Relaxed structures: Ti6C5F

One point defect at a time was put into Ti6C5F: C vacancy (site 2 of 3); C vacancy (site 3 of 3); Ti vacancy (site 1 of 2). The perfect cell has 36 atoms. Its lattice was held, and the atoms relaxed.

Ti6C5F (C2/m), relaxed in r2SCAN+rVV10:
{"group": "C2/m", "cell": {"a": 5.352, "b": 9.24, "c": 5.333, "beta": 109.84}, "sites": [["C", "2a", 0, 0, 0], ["C", "4g", 0, 0.3357, 0], ["C", "4h", 0, 0.1671, 0.5], ["F", "2d", 0, 0.5, 0.5], ["Ti", "4i", 0.2314, 0, 0.7686], ["Ti", "8j", 0.2342, 0.1794, 0.2422]]}

A neutral C vacancy (site 2 of 3) in Ti6C5F (C2/m), 36-atom cell, relaxed in r2SCAN:
35
Lattice="-0.8716 -4.6295 -5.0255 -0.8716 4.6295 -5.0255 7.1737 0 -5.0319" pbc="T T T"
Ti 5.498 2.971 -11.273
Ti 5.492 -2.973 -11.246
Ti 5.284 0.014 -11.207
C 6.301 -1.512 -10.055
C 3.604 -0.007 -10.059
C 0.939 1.483 -10.053
C -1.727 -0.007 -10.047
C 6.299 1.528 -10.049
Ti 4.639 -4.615 -8.906
Ti 4.431 1.656 -8.867
Ti 1.8 -3.047 -8.797
Ti 4.425 -1.658 -8.839
Ti 1.991 0.063 -8.823
Ti 1.749 2.979 -8.838
C 2.698 -1.543 -7.559
C 0.027 -3.082 -7.536
C 5.397 -3.083 -7.544
F 0.052 0.011 -7.537
F 5.397 -0.012 -7.544
C 2.722 1.548 -7.545
C 0.051 3.087 -7.522
C 5.397 3.068 -7.544
Ti 0.949 1.582 -6.284
Ti 3.732 2.959 -6.298
Ti 3.664 -2.965 -6.239
Ti 0.999 -1.651 -6.243
Ti 3.471 0.003 -6.184
C 4.493 -1.512 -5.032
C 1.81 0.005 -5.028
C 4.496 1.528 -5.038
Ti 0.149 0.003 -3.871
Ti -0.043 -2.965 -3.817
Ti -0.112 2.959 -3.757
F 3.568 0.011 -2.518
Ti 1.629 0.063 -1.232

A neutral C vacancy (site 2 of 3) in Ti6C5F (C2/m), 36-atom cell, relaxed in PBEsol:
35
Lattice="-0.8651 -4.5922 -4.9895 -0.8651 4.5922 -4.9895 7.1145 0 -4.9949" pbc="T T T"
Ti 5.44 -2.958 -11.166
Ti 5.445 2.957 -11.191
Ti 5.249 0.013 -11.135
C 6.248 -1.499 -9.983
C -1.715 -0.007 -9.975
C 3.575 -0.007 -9.986
C 0.93 1.471 -9.981
C 6.248 1.516 -9.976
Ti 4.59 -4.579 -8.832
Ti 4.394 -1.635 -8.776
Ti 1.964 0.057 -8.757
Ti 4.399 1.634 -8.801
Ti 1.74 2.962 -8.774
Ti 1.791 -3.031 -8.73
C 0.027 -3.058 -7.482
C 5.352 -3.059 -7.489
C 2.676 -1.53 -7.503
F 0.05 0.012 -7.483
F 5.352 -0.011 -7.489
C 2.697 1.534 -7.49
C 5.352 3.047 -7.489
C 0.048 3.063 -7.469
Ti 3.694 2.946 -6.252
Ti 3.63 -2.95 -6.194
Ti 0.985 -1.631 -6.198
Ti 0.933 1.561 -6.242
Ti 3.45 0.004 -6.148
C 4.456 -1.499 -4.995
C 1.795 0.005 -4.991
C 4.456 1.516 -5.002
Ti -0.04 -2.95 -3.788
Ti 0.14 0.004 -3.835
Ti -0.105 2.946 -3.73
F 3.54 0.012 -2.5
Ti 1.626 0.057 -1.225

A neutral C vacancy (site 2 of 3) in Ti6C5F (C2/m), 36-atom cell, relaxed in r2SCAN+rVV10:
35
Lattice="-0.8698 -4.6201 -5.0154 -0.8698 4.6201 -5.0154 7.1585 0 -5.0218" pbc="T T T"
Ti 5.484 2.968 -11.251
Ti 5.478 -2.97 -11.224
Ti 5.275 0.014 -11.187
C 6.288 -1.509 -10.035
C -1.723 -0.007 -10.026
C 3.596 -0.007 -10.04
C 0.937 1.48 -10.033
C 6.285 1.525 -10.029
Ti 4.626 -4.606 -8.886
Ti 1.797 -3.041 -8.78
Ti 4.417 -1.652 -8.822
Ti 1.982 0.06 -8.806
Ti 4.423 1.65 -8.848
Ti 1.748 2.975 -8.82
C 0.027 -3.076 -7.52
C 5.386 -3.077 -7.528
C 2.692 -1.539 -7.544
F 0.05 0.011 -7.521
F 5.386 -0.011 -7.528
C 2.716 1.544 -7.53
C 0.051 3.081 -7.507
C 5.386 3.063 -7.528
Ti 0.946 1.579 -6.27
Ti 3.72 2.957 -6.286
Ti 3.654 -2.962 -6.228
Ti 0.995 -1.645 -6.231
Ti 3.466 0.003 -6.175
C 4.484 -1.509 -5.022
C 1.806 0.005 -5.018
C 4.486 1.525 -5.028
Ti 0.146 0.003 -3.861
Ti -0.042 -2.962 -3.808
Ti -0.108 2.957 -3.749
F 3.563 0.011 -2.514
Ti 1.631 0.06 -1.229

A neutral C vacancy (site 3 of 3) in Ti6C5F (C2/m), 36-atom cell, relaxed in r2SCAN:
35
Lattice="-0.8716 -4.6295 -5.0255 -0.8716 4.6295 -5.0255 7.1737 0 -5.0319" pbc="T T T"
Ti 3.768 -0.007 -13.898
Ti 5.493 2.974 -11.279
Ti 5.382 -2.986 -11.203
Ti -0.024 -0.062 -11.172
Ti 5.273 -0.001 -11.222
C 3.62 0.008 -10.055
C 0.935 1.517 -10.07
C 0.933 -1.524 -10.035
Ti 1.859 -2.986 -8.907
Ti 1.968 -0.001 -8.889
Ti 4.454 -1.647 -8.822
Ti 4.446 1.676 -8.846
Ti 1.747 2.974 -8.831
C 5.399 -3.082 -7.541
C 2.695 -1.564 -7.541
F 0.033 -0.028 -7.539
F 5.411 0.004 -7.543
C 2.714 1.547 -7.544
C 5.418 3.065 -7.544
Ti 3.659 2.983 -6.263
Ti 3.666 -2.953 -6.239
Ti 1.021 -1.588 -6.201
Ti 3.472 -0.007 -6.212
Ti 0.983 1.649 -6.233
C -0.866 -1.524 -5.043
C 4.492 -1.513 -5.03
C 1.803 -0.004 -5.021
C -0.868 1.517 -5.008
C 4.492 1.53 -5.03
C -0.864 4.626 -5.032
Ti 0.091 -0.062 -3.906
Ti -0.082 3.041 -3.852
Ti -0.045 -2.98 -3.821
C 0.905 -1.511 -2.514
F 3.573 0.004 -2.516

A neutral C vacancy (site 3 of 3) in Ti6C5F (C2/m), 36-atom cell, relaxed in PBEsol:
35
Lattice="-0.8651 -4.5922 -4.9895 -0.8651 4.5922 -4.9895 7.1145 0 -4.9949" pbc="T T T"
Ti 3.726 -0.006 -13.791
Ti 5.44 2.959 -11.198
Ti 5.336 -2.97 -11.126
Ti -0.019 -0.061 -11.101
Ti 5.238 -0.002 -11.148
C 0.925 -1.512 -9.963
C 3.59 0.007 -9.983
C 0.926 1.505 -9.998
Ti 1.843 -2.97 -8.839
Ti 4.422 -1.625 -8.759
Ti 1.941 -0.002 -8.818
Ti 4.413 1.654 -8.782
Ti 1.739 2.959 -8.768
C 5.353 -3.058 -7.486
C 2.672 -1.551 -7.487
F 0.032 -0.025 -7.485
F 5.365 0.004 -7.488
C 2.691 1.534 -7.49
C 5.373 3.042 -7.488
Ti 3.631 -2.939 -6.194
Ti 1.006 -1.569 -6.158
Ti 3.454 -0.006 -6.174
Ti 0.968 1.627 -6.19
Ti 3.623 2.967 -6.216
C -0.86 -1.512 -5.007
C 4.455 -1.499 -4.993
C 1.788 -0.003 -4.985
C -0.862 1.505 -4.972
C 4.455 1.515 -4.993
C -0.859 4.589 -4.996
Ti 0.084 -0.061 -3.87
Ti -0.039 -2.965 -3.791
Ti -0.076 3.023 -3.823
C 0.897 -1.499 -2.496
F 3.544 0.004 -2.498

A neutral C vacancy (site 3 of 3) in Ti6C5F (C2/m), 36-atom cell, relaxed in r2SCAN+rVV10:
35
Lattice="-0.8698 -4.6201 -5.0154 -0.8698 4.6201 -5.0154 7.1585 0 -5.0218" pbc="T T T"
Ti 3.758 -0.007 -13.869
Ti 5.479 2.971 -11.257
Ti 5.372 -2.983 -11.183
Ti -0.022 -0.06 -11.154
Ti 5.265 -0.001 -11.201
C 0.933 1.514 -10.051
C 0.931 -1.521 -10.016
C 3.613 0.008 -10.035
Ti 1.854 -2.983 -8.887
Ti 1.96 -0.001 -8.869
Ti 4.446 -1.641 -8.805
Ti 4.438 1.669 -8.828
Ti 1.746 2.971 -8.814
C 5.387 -3.076 -7.525
C 2.689 -1.561 -7.527
F 0.033 -0.025 -7.524
F 5.397 0.003 -7.528
C 2.708 1.544 -7.529
C 5.407 3.059 -7.528
Ti 3.649 2.979 -6.25
Ti 3.657 -2.951 -6.227
Ti 1.015 -1.584 -6.191
Ti 3.468 -0.007 -6.202
Ti 0.979 1.644 -6.221
C -0.865 -1.521 -5.033
C 4.482 -1.51 -5.02
C 1.799 -0.003 -5.011
C -0.866 1.514 -4.998
C 4.482 1.526 -5.02
C -0.862 4.617 -5.022
Ti 0.089 -0.06 -3.894
Ti -0.043 -2.977 -3.812
Ti -0.079 3.036 -3.842
C 0.903 -1.507 -2.509
F 3.568 0.003 -2.512

A neutral Ti vacancy (site 1 of 2) in Ti6C5F (C2/m), 36-atom cell, relaxed in r2SCAN:
35
Lattice="-0.8716 -4.6295 -5.0255 -0.8716 4.6295 -5.0255 7.1737 0 -5.0319" pbc="T T T"
C 5.417 0 -15.064
Ti 3.767 0 -13.886
F 1.87 0 -12.576
Ti 5.488 -2.921 -11.259
Ti 5.488 2.921 -11.259
Ti -0.096 0 -11.191
C 0.93 -1.518 -10.043
C 3.549 0 -10.035
C 0.93 1.518 -10.043
Ti 4.467 -1.587 -8.912
Ti 1.935 0 -8.886
Ti 4.467 1.587 -8.912
Ti 1.759 -2.952 -8.832
Ti 1.759 2.952 -8.832
C 5.359 -2.997 -7.604
F 5.39 0 -7.577
C 5.359 2.997 -7.604
C 0.035 -3.072 -7.519
C 2.704 -1.541 -7.542
F 0.081 0 -7.549
C 2.704 1.541 -7.542
C 0.035 3.072 -7.519
Ti 3.728 -3.008 -6.297
Ti 3.728 3.008 -6.297
Ti 0.958 -1.652 -6.215
Ti 3.464 0 -6.198
Ti 0.958 1.652 -6.215
C 4.499 -1.55 -5.051
C 4.499 1.55 -5.051
C -0.816 -1.584 -4.989
C 1.809 0 -5.016
C -0.816 1.584 -4.989
Ti 0.116 0 -3.868
Ti -0.068 -3.005 -3.741
Ti -0.068 3.005 -3.741

A neutral Ti vacancy (site 1 of 2) in Ti6C5F (C2/m), 36-atom cell, relaxed in PBEsol:
35
Lattice="-0.8651 -4.5922 -4.9895 -0.8651 4.5922 -4.9895 7.1145 0 -4.9949" pbc="T T T"
C 5.371 0 -14.959
Ti 3.723 0 -13.78
F 1.846 0 -12.484
Ti 5.436 -2.912 -11.178
Ti 5.436 2.912 -11.178
Ti -0.085 0 -11.121
C 0.924 -1.504 -9.972
C 3.535 0 -9.971
C 0.924 1.504 -9.972
Ti 1.75 -2.94 -8.77
Ti 4.435 -1.57 -8.843
Ti 1.912 0 -8.815
Ti 4.435 1.57 -8.843
Ti 1.75 2.94 -8.77
C 0.034 -3.049 -7.467
C 5.32 -2.983 -7.542
C 2.683 -1.527 -7.488
F 0.069 0 -7.489
F 5.346 0 -7.514
C 2.683 1.527 -7.488
C 0.034 3.049 -7.467
C 5.32 2.983 -7.542
Ti 3.684 -2.99 -6.247
Ti 0.944 -1.627 -6.174
Ti 3.448 0 -6.159
Ti 0.944 1.627 -6.174
Ti 3.684 2.99 -6.247
C -0.815 -1.561 -4.962
C 4.46 -1.532 -5.011
C 1.794 0 -4.979
C 4.46 1.532 -5.011
C -0.815 1.561 -4.962
Ti 0.109 0 -3.827
Ti -0.059 -2.988 -3.72
Ti -0.059 2.988 -3.72

A neutral Ti vacancy (site 1 of 2) in Ti6C5F (C2/m), 36-atom cell, relaxed in r2SCAN+rVV10:
35
Lattice="-0.8698 -4.6201 -5.0154 -0.8698 4.6201 -5.0154 7.1585 0 -5.0218" pbc="T T T"
C 5.406 0 -15.035
Ti 3.757 0 -13.855
F 1.863 0 -12.551
Ti 5.474 -2.918 -11.237
Ti -0.092 0 -11.172
Ti 5.474 2.918 -11.237
C 0.929 -1.515 -10.024
C 3.545 0 -10.017
C 0.929 1.515 -10.024
Ti 4.46 -1.582 -8.893
Ti 1.929 0 -8.867
Ti 4.46 1.582 -8.893
Ti 1.757 -2.95 -8.814
Ti 1.757 2.95 -8.814
C 5.349 -2.995 -7.586
F 5.379 0 -7.558
C 5.349 2.995 -7.586
C 0.035 -3.066 -7.504
C 2.699 -1.538 -7.527
F 0.078 0 -7.533
C 2.699 1.538 -7.527
C 0.035 3.066 -7.504
Ti 3.717 -3.005 -6.284
Ti 3.717 3.005 -6.284
Ti 0.954 -1.644 -6.204
Ti 3.46 0 -6.187
Ti 0.954 1.644 -6.204
C -0.816 -1.578 -4.98
C 4.489 -1.546 -5.039
C 1.805 0 -5.006
C 4.489 1.546 -5.039
C -0.816 1.578 -4.98
Ti 0.112 0 -3.859
Ti -0.065 -3.002 -3.734
Ti -0.065 3.002 -3.734
